Relaxed crystal structures

CeRu3Si2 (P6/mmm), relaxed in r2SCAN:
{"group": "P6/mmm", "cell": {"a": 5.627, "c": 3.532}, "sites": [["Ce", "1a", 0, 0, 0], ["Ru", "3g", 0.5, 0, 0.5], ["Si", "2c", "1/3", "2/3", 0]]}

CeOs3B2 (P6/mmm), relaxed in r2SCAN:
{"group": "P6/mmm", "cell": {"a": 5.57, "c": 2.996}, "sites": [["Ce", "1a", 0, 0, 0], ["Os", "3g", 0.5, 0, 0.5], ["B", "2c", "1/3", "2/3", 0]]}

YOs3B2 (P6/mmm), relaxed in r2SCAN:
{"group": "P6/mmm", "cell": {"a": 5.52, "c": 3.028}, "sites": [["Y", "1a", 0, 0, 0], ["Os", "3g", 0.5, 0, 0.5], ["B", "2c", "1/3", "2/3", 0]]}

CeIr3B2 (P6/mmm), relaxed in r2SCAN:
{"group": "P6/mmm", "cell": {"a": 5.555, "c": 3.051}, "sites": [["Ce", "1a", 0, 0, 0], ["Ir", "3g", 0.5, 0, 0.5], ["B", "2c", "1/3", "2/3", 0]]}

CeRe3B2 (P6/mmm), relaxed in r2SCAN:
{"group": "P6/mmm", "cell": {"a": 5.545, "c": 3.137}, "sites": [["Ce", "1a", 0, 0, 0], ["Re", "3g", 0.5, 0, 0.5], ["B", "2c", "1/3", "2/3", 0]]}

YRe3B2 (P6/mmm), relaxed in r2SCAN:
{"group": "P6/mmm", "cell": {"a": 5.485, "c": 3.179}, "sites": [["Y", "1a", 0, 0, 0], ["Re", "3g", 0.5, 0, 0.5], ["B", "2c", "1/3", "2/3", 0]]}

CeRe3C2 (P6/mmm), relaxed in r2SCAN:
{"group": "P6/mmm", "cell": {"a": 5.601, "c": 2.913}, "sites": [["Ce", "1a", 0, 0, 0], ["Re", "3g", 0.5, 0, 0.5], ["C", "2c", "1/3", "2/3", 0]]}
